Relaxed structures from a DFT study of Pb on Au's site at the top of the slip by 1/6[11-2] on (111) in Au (Fm-3m)

They can include metastable forms and reference structures, such as a clean host or a free molecule. Learned potentials proposed many of the starting structures, and made any amorphous part.

A guest at one site (Au107Pb), relaxed in r2SCAN with the slip held:
108
Lattice="8.7494 -5.0515 0 0 10.1029 0 0.802 0.4631 21.5242" pbc="T T T"
Au 5.843 -1.69 1.121
Au 8.75 -1.682 1.126
Au 1.457 0.841 1.121
Au 4.377 0.84 1.121
Au 7.292 0.841 1.133
Au 2.916 3.37 1.121
Au 5.824 3.362 1.121
Au 8.747 3.367 1.126
Au 1.458 5.905 1.121
Au 4.375 5.895 1.133
Au 7.29 5.892 1.126
Au 2.918 8.419 1.126
Au 8.748 -3.369 3.493
Au 4.397 -0.854 3.478
Au 7.302 -0.846 3.511
Au 2.916 1.684 3.484
Au 5.826 1.676 3.504
Au 8.749 1.691 3.511
Au 1.459 4.235 3.478
Au 4.365 4.207 3.504
Au 7.271 4.198 3.481
Au 2.918 6.747 3.511
Au 5.839 6.732 3.511
Au 1.456 9.261 3.493
Au 2.947 -0.015 5.838
Au 1.46 2.56 5.838
Au 8.719 5.034 5.848
Au 7.32 -2.54 5.906
Au 5.853 -0.023 5.877
Au 8.758 0.018 5.887
Au 4.351 2.512 5.887
Au 7.266 2.513 5.874
Au 5.809 5.036 5.874
Au 2.907 5.08 5.877
Au 1.46 7.609 5.906
Au 4.394 7.576 5.887
Au 5.854 -1.691 8.293
Au 8.743 -1.632 8.313
Pb 1.451 0.838 8.347
Au 4.452 0.836 8.274
Au 7.3 0.829 8.288
Au 8.684 3.309 8.283
Au 2.95 3.437 8.274
Au 5.815 3.357 8.28
Au 1.463 5.916 8.293
Au 4.368 5.907 8.288
Au 7.208 5.866 8.283
Au 2.959 8.388 8.313
Au 3.711 2.143 10.749
Au 6.629 2.151 10.744
Au 5.177 4.666 10.744
Au 6.645 -2.905 10.757
Au 5.173 -0.382 10.753
Au 8.079 -0.356 10.773
Au 2.255 4.671 10.753
Au 8.096 4.674 10.767
Au 0.806 7.207 10.757
Au 3.731 7.175 10.773
Au 2.291 -0.426 10.865
Au 0.777 2.197 10.865
Au 5.172 -2.057 13.147
Au 6.632 0.474 13.146
Au 5.187 2.994 13.138
Au 8.095 2.984 13.147
Au 0.805 5.507 13.147
Au 3.727 5.506 13.146
Au 6.631 5.518 13.147
Au 8.065 -2.047 13.194
Au 0.794 0.458 13.177
Au 3.729 0.474 13.175
Au 2.275 2.993 13.175
Au 2.26 8.008 13.194
Au 8.088 -3.747 15.536
Au 3.719 -1.221 15.535
Au 6.623 -1.211 15.54
Au 2.259 1.304 15.537
Au 5.182 1.312 15.531
Au 8.095 1.303 15.526
Au 0.802 3.831 15.535
Au 3.728 3.832 15.531
Au 6.638 3.832 15.522
Au 2.263 6.341 15.54
Au 5.176 6.359 15.526
Au 0.799 8.878 15.536
Au 6.633 -2.905 17.905
Au 2.259 -0.381 17.905
Au 5.176 -0.376 17.908
Au 8.093 -0.377 17.905
Au 0.8 2.147 17.905
Au 3.719 2.147 17.902
Au 6.638 2.148 17.902
Au 2.263 4.67 17.908
Au 5.179 4.675 17.902
Au 8.091 4.671 17.905
Au 0.801 7.197 17.905
Au 3.72 7.197 17.905
Au 5.176 -2.064 20.279
Au 8.095 -2.063 20.276
Au 0.8 0.462 20.275
Au 3.719 0.463 20.276
Au 6.638 0.464 20.279
Au 2.261 2.989 20.276
Au 5.176 2.988 20.272
Au 8.093 2.987 20.28
Au 0.801 5.515 20.279
Au 3.721 5.516 20.279
Au 6.633 5.515 20.28
Au 2.26 8.042 20.276

A guest at one site (Au107Pb), relaxed in r2SCAN with the slip held:
108
Lattice="8.7494 -5.0515 0 0 10.1029 0 0.802 0.4631 21.5242" pbc="T T T"
Au 5.835 -1.675 1.128
Au 8.755 -1.69 1.126
Au 1.434 0.828 1.092
Au 4.375 0.839 1.102
Au 7.315 0.829 1.092
Au 2.914 3.369 1.102
Au 5.834 3.368 1.1
Au 8.743 3.361 1.127
Au 1.467 5.891 1.128
Au 4.375 5.921 1.092
Au 7.283 5.891 1.127
Au 2.914 8.427 1.126
Au 2.882 1.664 3.444
Au 5.868 1.664 3.443
Au 4.375 4.249 3.443
Au 8.733 -3.382 3.499
Au 4.374 -0.817 3.517
Au 7.312 -0.848 3.499
Au 8.766 1.669 3.501
Au 1.479 4.197 3.517
Au 7.27 4.197 3.513
Au 2.922 6.756 3.499
Au 5.828 6.757 3.501
Au 1.438 9.254 3.499
Au 7.29 -2.525 5.9
Au 2.886 -0.053 5.902
Au 5.864 -0.053 5.905
Au 8.749 0.001 5.904
Au 1.397 2.526 5.902
Pb 4.377 2.527 5.923
Au 7.352 2.525 5.904
Au 2.886 5.104 5.905
Au 5.862 5.105 5.904
Au 8.748 5.051 5.898
Au 1.458 7.576 5.9
Au 4.375 7.576 5.904
Au 5.825 -1.7 8.318
Au 8.727 -1.666 8.307
Au 1.475 0.851 8.292
Au 7.266 0.858 8.303
Au 8.777 3.381 8.307
Au 1.44 5.894 8.318
Au 4.376 5.864 8.303
Au 7.317 5.911 8.307
Au 2.921 8.391 8.307
Au 4.364 0.797 8.384
Au 2.872 3.381 8.384
Au 5.887 3.399 8.379
Au 6.642 -2.911 10.763
Au 2.263 -0.377 10.751
Au 5.19 -0.404 10.804
Au 8.095 -0.377 10.759
Au 0.805 2.149 10.751
Au 3.721 2.148 10.794
Au 6.635 2.13 10.792
Au 2.245 4.697 10.804
Au 5.163 4.681 10.792
Au 8.089 4.67 10.757
Au 0.8 7.208 10.763
Au 3.721 7.199 10.759
Au 8.096 -2.064 13.144
Au 0.804 0.464 13.135
Au 2.261 8.043 13.144
Au 5.18 -2.076 13.159
Au 3.715 0.459 13.154
Au 6.638 0.459 13.162
Au 2.255 2.988 13.154
Au 5.176 2.988 13.16
Au 8.096 2.995 13.151
Au 0.792 5.524 13.159
Au 3.716 5.519 13.162
Au 6.642 5.514 13.151
Au 8.096 -3.745 15.519
Au 3.717 -1.222 15.522
Au 6.638 -1.224 15.525
Au 2.257 1.303 15.521
Au 5.176 1.303 15.526
Au 8.093 1.308 15.527
Au 0.8 3.83 15.522
Au 3.717 3.831 15.526
Au 6.635 3.831 15.522
Au 2.259 6.36 15.525
Au 5.179 6.355 15.527
Au 0.805 8.884 15.519
Au 6.637 -2.903 17.896
Au 2.259 -0.381 17.896
Au 5.176 -0.377 17.893
Au 8.094 -0.381 17.897
Au 0.8 2.147 17.896
Au 3.716 2.145 17.892
Au 6.636 2.147 17.895
Au 2.262 4.672 17.893
Au 5.177 4.674 17.895
Au 8.092 4.672 17.89
Au 0.804 7.2 17.896
Au 3.718 7.2 17.897
Au 5.177 -2.051 20.263
Au 8.093 -2.063 20.274
Au 0.792 0.457 20.262
Au 3.716 0.462 20.265
Au 6.637 0.462 20.265
Au 2.258 2.987 20.265
Au 5.176 2.989 20.26
Au 8.096 2.988 20.265
Au 0.813 5.509 20.263
Au 3.719 5.517 20.265
Au 6.635 5.518 20.265
Au 2.26 8.04 20.274

A guest at one site (Au107Pb), relaxed in r2SCAN with the slip held:
108
Lattice="8.7494 -5.0515 0 0 10.1029 0 0.802 0.4631 21.5242" pbc="T T T"
Au 5.853 -1.69 1.119
Au 8.77 -1.696 1.133
Au 1.421 0.821 1.055
Au 4.411 0.821 1.057
Au 7.308 0.827 1.12
Au 2.917 3.41 1.057
Au 5.813 3.356 1.132
Au 8.729 3.36 1.118
Au 1.463 5.914 1.119
Au 4.37 5.915 1.12
Au 7.275 5.879 1.118
Au 2.916 8.443 1.133
Au 8.689 -3.368 3.52
Au 4.405 -0.895 3.521
Au 7.291 -0.842 3.521
Pb 2.917 1.684 3.524
Au 5.893 1.685 3.521
Au 8.749 1.684 3.521
Au 7.291 4.21 3.52
Au 1.427 4.262 3.521
Au 4.406 4.262 3.521
Au 2.916 6.735 3.521
Au 5.833 6.735 3.521
Au 1.428 9.209 3.52
Au 7.274 -2.511 5.922
Au 5.812 0.013 5.909
Au 8.728 0.007 5.924
Au 7.308 2.54 5.924
Au 2.917 5.027 5.909
Au 5.854 5.059 5.924
Au 8.77 5.064 5.909
Au 1.463 7.554 5.922
Au 4.37 7.555 5.924
Au 2.916 -0.044 5.985
Au 1.42 2.548 5.985
Au 4.413 2.548 5.988
Au 5.821 -1.682 8.306
Au 8.721 -1.672 8.341
Au 1.458 0.842 8.332
Au 4.377 0.841 8.332
Au 7.285 0.848 8.308
Au 2.917 3.37 8.332
Au 5.864 3.386 8.342
Au 8.761 3.37 8.303
Au 1.454 5.882 8.306
Au 4.377 5.885 8.308
Au 7.299 5.902 8.303
Au 2.913 8.389 8.341
Au 6.638 -2.903 10.755
Au 2.261 -0.38 10.767
Au 5.175 -0.384 10.764
Au 8.088 -0.368 10.771
Au 0.801 2.148 10.767
Au 3.72 2.148 10.769
Au 6.637 2.143 10.768
Au 2.255 4.674 10.764
Au 5.174 4.677 10.768
Au 8.092 4.672 10.751
Au 0.805 7.2 10.755
Au 3.725 7.188 10.771
Au 5.18 -2.065 13.143
Au 8.092 -2.063 13.142
Au 0.799 0.461 13.14
Au 3.719 0.461 13.144
Au 6.634 0.464 13.146
Au 2.259 2.99 13.144
Au 5.176 2.989 13.142
Au 8.096 2.99 13.14
Au 0.801 5.518 13.143
Au 3.719 5.514 13.146
Au 6.637 5.516 13.14
Au 2.259 8.039 13.142
Au 8.091 -3.746 15.515
Au 3.719 -1.219 15.512
Au 6.636 -1.223 15.516
Au 2.258 1.304 15.51
Au 5.178 1.305 15.513
Au 8.095 1.306 15.516
Au 0.804 3.83 15.512
Au 3.719 3.832 15.513
Au 6.633 3.83 15.509
Au 2.259 6.358 15.516
Au 5.179 6.358 15.516
Au 0.801 8.88 15.515
Au 6.635 -2.905 17.893
Au 2.257 -0.38 17.883
Au 5.179 -0.38 17.883
Au 8.104 -0.385 17.881
Au 0.8 2.145 17.883
Au 3.718 2.147 17.878
Au 6.638 2.146 17.883
Au 2.26 4.675 17.883
Au 5.177 4.676 17.883
Au 8.082 4.666 17.88
Au 0.802 7.198 17.893
Au 3.719 7.211 17.881
Au 0.777 0.448 20.233
Au 6.66 0.449 20.234
Au 3.719 0.46 20.243
Au 2.258 2.991 20.243
Au 5.179 2.99 20.242
Au 3.719 5.543 20.234
Au 5.179 -2.054 20.27
Au 8.099 -2.069 20.269
Au 8.087 2.982 20.27
Au 0.811 5.513 20.27
Au 6.626 5.513 20.27
Au 2.258 8.048 20.269

A guest at one site (Au107Pb), relaxed in r2SCAN with the slip held:
108
Lattice="8.7494 -5.0515 0 0 10.1029 0 0.802 0.4631 21.5242" pbc="T T T"
Au 5.833 -1.684 1.14
Au 8.719 -1.631 1.14
Pb 1.458 0.842 1.14
Au 4.435 0.842 1.14
Au 7.291 0.842 1.14
Au 8.719 3.316 1.139
Au 2.947 3.42 1.14
Au 5.833 3.368 1.14
Au 1.458 5.893 1.14
Au 4.375 5.893 1.14
Au 7.231 5.893 1.139
Au 2.947 8.367 1.14
Au 4.354 -0.83 3.527
Au 7.271 -0.835 3.541
Au 5.85 1.698 3.541
Au 8.754 1.662 3.54
Au 1.459 4.186 3.527
Au 4.395 4.217 3.541
Au 7.311 4.221 3.528
Au 2.912 6.714 3.541
Au 5.816 6.75 3.54
Au 8.712 -3.347 3.603
Au 2.955 1.706 3.604
Au 1.458 9.218 3.603
Au 7.266 -2.512 5.95
Au 2.919 -0.002 5.941
Au 5.827 0.006 5.917
Au 8.746 -0.008 5.914
Au 1.458 2.528 5.941
Au 7.3 2.527 5.915
Au 2.919 5.043 5.917
Au 5.839 5.058 5.915
Au 8.747 5.05 5.942
Au 1.458 7.549 5.95
Au 4.366 7.579 5.914
Au 4.4 2.54 5.951
Au 5.821 -1.679 8.312
Au 8.747 -1.683 8.309
Au 1.458 0.842 8.314
Au 4.377 0.843 8.309
Au 7.292 0.842 8.302
Au 2.919 3.369 8.309
Au 5.845 3.375 8.313
Au 8.75 3.364 8.309
Au 1.457 5.881 8.312
Au 4.375 5.894 8.302
Au 7.288 5.896 8.309
Au 2.916 8.417 8.309
Au 6.634 -2.904 10.752
Au 2.261 -0.38 10.754
Au 5.176 -0.377 10.755
Au 8.091 -0.377 10.751
Au 0.802 2.148 10.754
Au 3.72 2.147 10.751
Au 6.638 2.145 10.752
Au 2.262 4.671 10.755
Au 5.176 4.676 10.752
Au 8.092 4.672 10.752
Au 0.802 7.197 10.752
Au 3.719 7.196 10.751
Au 5.177 -2.064 13.133
Au 8.095 -2.064 13.13
Au 0.8 0.462 13.129
Au 3.72 0.463 13.132
Au 6.637 0.463 13.134
Au 2.261 2.99 13.132
Au 5.175 2.988 13.128
Au 8.093 2.987 13.134
Au 0.801 5.516 13.133
Au 3.72 5.517 13.134
Au 6.633 5.515 13.134
Au 2.26 8.042 13.13
Au 8.091 -3.748 15.502
Au 3.721 -1.222 15.502
Au 6.645 -1.227 15.5
Au 2.26 1.305 15.497
Au 5.18 1.304 15.502
Au 8.093 1.305 15.511
Au 0.802 3.834 15.502
Au 3.719 3.834 15.502
Au 6.624 3.824 15.499
Au 2.26 6.369 15.5
Au 5.176 6.356 15.511
Au 0.799 8.881 15.502
Au 6.641 -2.911 17.887
Au 2.261 -0.382 17.861
Au 5.201 -0.393 17.853
Au 8.102 -0.38 17.889
Au 0.8 2.149 17.861
Au 3.72 2.148 17.861
Au 6.629 2.141 17.889
Au 2.261 4.701 17.853
Au 5.168 4.671 17.889
Au 8.068 4.658 17.852
Au 0.799 7.206 17.887
Au 3.721 7.206 17.889
Au 0.764 0.441 20.199
Au 3.756 0.442 20.2
Au 2.261 3.031 20.2
Au 5.197 -2.069 20.262
Au 8.114 -2.075 20.276
Au 6.651 0.448 20.263
Au 5.157 2.977 20.275
Au 8.072 2.981 20.261
Au 0.807 5.536 20.262
Au 3.714 5.536 20.263
Au 6.618 5.5 20.261
Au 2.26 8.064 20.276

A guest at one site (Au107Pb), relaxed in r2SCAN with the slip held:
108
Lattice="8.7494 -5.0515 0 0 10.1029 0 0.802 0.4631 21.5242" pbc="T T T"
Au 8.75 -1.708 1.145
Au 5.853 3.379 1.147
Au 2.896 8.431 1.145
Au 5.812 -1.677 1.16
Au 7.296 0.821 1.159
Au 1.496 0.863 1.223
Au 4.391 0.856 1.16
Au 8.749 3.325 1.222
Au 2.937 3.375 1.16
Au 1.453 5.872 1.16
Au 4.358 5.908 1.159
Au 7.254 5.915 1.222
Au 7.288 -0.85 3.532
Au 4.369 -0.836 3.534
Au 5.841 1.685 3.533
Au 1.461 4.202 3.534
Au 4.38 4.216 3.533
Au 2.908 6.737 3.532
Au 8.749 -3.365 3.56
Au 2.942 1.698 3.569
Au 8.749 1.655 3.569
Au 7.289 4.208 3.561
Au 5.808 6.749 3.569
Au 1.461 9.259 3.56
Au 7.288 -2.524 5.919
Au 2.919 0.002 5.92
Au 5.833 0 5.911
Au 8.749 -0.012 5.922
Au 1.462 2.527 5.92
Au 4.386 2.532 5.923
Au 7.291 2.522 5.92
Au 2.917 5.052 5.911
Au 5.83 5.053 5.92
Au 8.75 5.052 5.925
Au 1.458 7.574 5.919
Au 4.364 7.583 5.922
Au 5.832 -1.682 8.298
Au 8.748 -1.685 8.299
Au 1.46 0.843 8.299
Au 4.378 0.841 8.297
Au 7.289 0.84 8.296
Au 2.917 3.371 8.297
Au 5.836 3.369 8.302
Au 8.749 3.366 8.299
Au 1.459 5.892 8.298
Au 4.373 5.893 8.296
Au 7.29 5.894 8.299
Au 2.915 8.419 8.299
Au 6.637 -2.904 10.741
Au 2.262 -0.379 10.741
Au 5.179 -0.378 10.744
Au 8.092 -0.378 10.742
Au 0.802 2.148 10.741
Au 3.716 2.145 10.738
Au 6.634 2.144 10.743
Au 2.262 4.674 10.744
Au 5.174 4.674 10.743
Au 8.091 4.672 10.741
Au 0.803 7.2 10.741
Au 3.719 7.197 10.742
Au 5.187 -2.069 13.118
Au 8.093 -2.059 13.121
Au 0.802 0.463 13.115
Au 3.722 0.462 13.12
Au 6.635 0.463 13.129
Au 2.261 2.992 13.12
Au 5.166 2.982 13.117
Au 8.09 2.988 13.12
Au 0.802 5.527 13.118
Au 3.718 5.515 13.129
Au 6.632 5.512 13.12
Au 2.263 8.039 13.121
Au 8.091 -3.745 15.48
Au 3.743 -1.234 15.471
Au 6.643 -1.223 15.508
Au 2.262 1.306 15.479
Au 5.171 1.298 15.507
Au 8.091 1.313 15.506
Au 3.71 3.829 15.507
Au 6.61 3.816 15.471
Au 0.803 3.859 15.471
Au 2.263 6.365 15.508
Au 5.182 6.35 15.506
Au 0.802 8.879 15.48
Au 2.297 -0.4 17.818
Au 0.802 2.19 17.818
Au 8.056 4.651 17.817
Au 6.655 -2.917 17.895
Au 5.193 -0.393 17.881
Au 8.098 -0.358 17.88
Au 3.699 2.135 17.893
Au 6.614 2.139 17.88
Au 2.256 4.694 17.881
Au 5.16 4.658 17.88
Au 0.802 7.222 17.895
Au 3.739 7.192 17.88
Au 5.177 -2.063 20.282
Au 8.063 -2.01 20.282
Pb 0.802 0.463 20.282
Au 3.779 0.464 20.283
Au 6.635 0.463 20.282
Au 8.062 2.937 20.281
Au 2.291 3.041 20.283
Au 5.177 2.989 20.282
Au 0.802 5.515 20.282
Au 3.719 5.514 20.282
Au 6.574 5.514 20.281
Au 2.291 7.988 20.282
